Relaxed structures from a DFT study of PH3 adsorbed on Ru/Si-terminated CsCl-type RuSi(110)

They can include metastable forms and reference structures, such as a clean host or a free molecule. Learned potentials proposed many of the starting structures, and made any amorphous part.

A slab (H3PRu32Si32), relaxed in rev-vdW-DF2 with the first 32 atoms held:
68
Lattice="10.1525 0 0 -3.3842 9.5719 0 0 0 22.5" pbc="T T F"
Ru 0.846 1.196 6
Si 3.384 1.196 6
Ru 5.922 1.196 6
Si 8.46 1.196 6
Si 0 3.59 6
Ru 2.538 3.59 6
Si 5.076 3.59 6
Ru 7.614 3.59 6
Ru -0.846 5.982 6
Si 1.692 5.982 6
Ru 4.23 5.982 6
Si 6.768 5.982 6
Si -1.692 8.375 6
Ru 0.846 8.375 6
Si 3.384 8.375 6
Ru 5.922 8.375 6
Si 0 0 8.072
Ru 2.538 0 8.072
Si 5.076 0 8.072
Ru 7.614 0 8.072
Ru -0.846 2.393 8.072
Si 1.692 2.393 8.072
Ru 4.23 2.393 8.072
Si 6.768 2.393 8.072
Si -1.692 4.786 8.072
Ru 0.846 4.786 8.072
Si 3.384 4.786 8.072
Ru 5.922 4.786 8.072
Ru -2.538 7.179 8.072
Si 0 7.179 8.072
Ru 2.538 7.179 8.072
Si 5.076 7.179 8.072
Ru 0.846 1.196 10.082
Ru 5.915 1.196 10.094
Ru 2.547 3.589 10.094
Ru 7.614 3.59 10.082
Ru -0.848 5.989 10.094
Ru 4.185 6.015 10.13
Ru 0.89 8.345 10.128
Ru 5.925 8.368 10.094
Si 3.382 1.2 10.184
Si 8.464 1.201 10.173
Si -0.004 3.585 10.174
Si 5.079 3.585 10.183
Si 1.678 5.962 10.188
Si 6.773 5.982 10.183
Si -1.696 8.376 10.184
Si 3.398 8.396 10.188
Ru 2.533 0.004 12.115
Ru 7.63 0.018 12.119
Ru -0.847 2.394 12.117
Ru 4.232 2.391 12.139
Ru 0.835 4.765 12.119
Ru 5.921 4.787 12.115
Ru -2.536 7.178 12.139
Si 5.068 0.015 12.235
Si 3.39 4.769 12.232
Si -0.017 7.181 12.234
Si 5.094 7.179 12.232
Si 0.01 0.011 12.287
Si 1.685 2.38 12.287
Si 6.774 2.407 12.287
Si 8.449 4.776 12.287
Ru 2.53 7.185 12.281
P 2.585 7.15 14.59
H 3.601 6.406 15.254
H 1.469 6.639 15.308
H 2.741 8.37 15.303

A slab (H3PRu32Si32), relaxed in rev-vdW-DF2 with the first 32 atoms held:
68
Lattice="10.1525 0 0 -3.3842 9.5719 0 0 0 22.5" pbc="T T F"
Ru 0.846 1.196 6
Si 3.384 1.196 6
Ru 5.922 1.196 6
Si 8.46 1.196 6
Si 0 3.59 6
Ru 2.538 3.59 6
Si 5.076 3.59 6
Ru 7.614 3.59 6
Ru -0.846 5.982 6
Si 1.692 5.982 6
Ru 4.23 5.982 6
Si 6.768 5.982 6
Si -1.692 8.375 6
Ru 0.846 8.375 6
Si 3.384 8.375 6
Ru 5.922 8.375 6
Si 0 0 8.072
Ru 2.538 0 8.072
Si 5.076 0 8.072
Ru 7.614 0 8.072
Ru -0.846 2.393 8.072
Si 1.692 2.393 8.072
Ru 4.23 2.393 8.072
Si 6.768 2.393 8.072
Si -1.692 4.786 8.072
Ru 0.846 4.786 8.072
Si 3.384 4.786 8.072
Ru 5.922 4.786 8.072
Ru -2.538 7.179 8.072
Si 0 7.179 8.072
Ru 2.538 7.179 8.072
Si 5.076 7.179 8.072
Ru 0.853 1.197 10.094
Ru 5.922 1.196 10.081
Ru 2.495 3.62 10.128
Ru 7.611 3.598 10.094
Ru -0.801 5.95 10.129
Ru 4.232 5.975 10.094
Ru 0.837 8.376 10.094
Ru 5.923 8.375 10.082
Si 3.386 1.193 10.183
Si 8.457 1.191 10.173
Si -0.014 3.57 10.189
Si 5.081 3.589 10.183
Si 1.707 6.002 10.189
Si 6.763 5.983 10.183
Si -1.695 8.381 10.183
Si 3.387 8.38 10.173
Ru 2.535 0.004 12.139
Ru 4.237 2.389 12.115
Ru 9.289 2.375 12.118
Ru 5.92 4.788 12.139
Ru -2.536 7.178 12.115
Ru 2.549 7.2 12.12
Ru 4.231 9.571 12.116
Si 1.701 2.378 12.235
Si 3.402 4.785 12.234
Si 8.442 4.787 12.232
Si -0.006 7.198 12.23
Si 5.083 0.013 12.286
Si 6.759 2.383 12.286
Ru 0.855 4.779 12.277
Si 5.088 7.19 12.287
Si 6.762 9.558 12.287
P 0.791 4.809 14.586
H -0.142 5.655 15.249
H 0.492 3.607 15.286
H 1.951 5.182 15.32

A slab (H3PRu32Si32), relaxed in rev-vdW-DF2 with the first 32 atoms held:
68
Lattice="10.1525 0 0 -3.3842 9.5719 0 0 0 22.5" pbc="T T F"
Ru 0.846 1.196 6
Si 3.384 1.196 6
Ru 5.922 1.196 6
Si 8.46 1.196 6
Si 0 3.59 6
Ru 2.538 3.59 6
Si 5.076 3.59 6
Ru 7.614 3.59 6
Ru -0.846 5.982 6
Si 1.692 5.982 6
Ru 4.23 5.982 6
Si 6.768 5.982 6
Si -1.692 8.375 6
Ru 0.846 8.375 6
Si 3.384 8.375 6
Ru 5.922 8.375 6
Si 0 0 8.072
Ru 2.538 0 8.072
Si 5.076 0 8.072
Ru 7.614 0 8.072
Ru -0.846 2.393 8.072
Si 1.692 2.393 8.072
Ru 4.23 2.393 8.072
Si 6.768 2.393 8.072
Si -1.692 4.786 8.072
Ru 0.846 4.786 8.072
Si 3.384 4.786 8.072
Ru 5.922 4.786 8.072
Ru -2.538 7.179 8.072
Si 0 7.179 8.072
Ru 2.538 7.179 8.072
Si 5.076 7.179 8.072
Ru 0.852 1.198 10.085
Ru 7.595 3.6 10.115
Ru -0.85 5.98 10.084
Ru 4.247 5.968 10.115
Ru 0.845 8.381 10.085
Ru 5.921 8.371 10.084
Si 3.36 1.163 10.155
Ru 5.867 1.231 10.156
Si 8.479 1.186 10.182
Ru 2.589 3.549 10.156
Si -0.003 3.589 10.179
Si 5.093 3.613 10.152
Si 1.676 5.996 10.182
Si 6.784 6.005 10.163
Si -1.697 8.369 10.173
Si 3.385 8.373 10.179
Ru -0.81 2.391 12.124
Ru 0.808 4.79 12.123
Ru 2.524 7.212 12.124
Ru 7.605 7.166 12.118
Ru 4.246 9.538 12.123
Ru -0.849 9.567 12.113
Si 6.87 2.332 12.188
Ru 5.87 4.712 12.201
Si 3.292 4.861 12.188
Si 5.095 0.003 12.285
Si 10.149 0.001 12.272
Si 1.688 2.411 12.285
Si 8.428 4.759 12.294
Si 5.062 7.139 12.294
Si 0.002 7.176 12.272
Ru 4.209 2.364 12.414
H 3.76 1.729 13.839
P 5.131 3.666 14.141
H 5.972 2.978 15.062
H 4.201 4.229 15.062
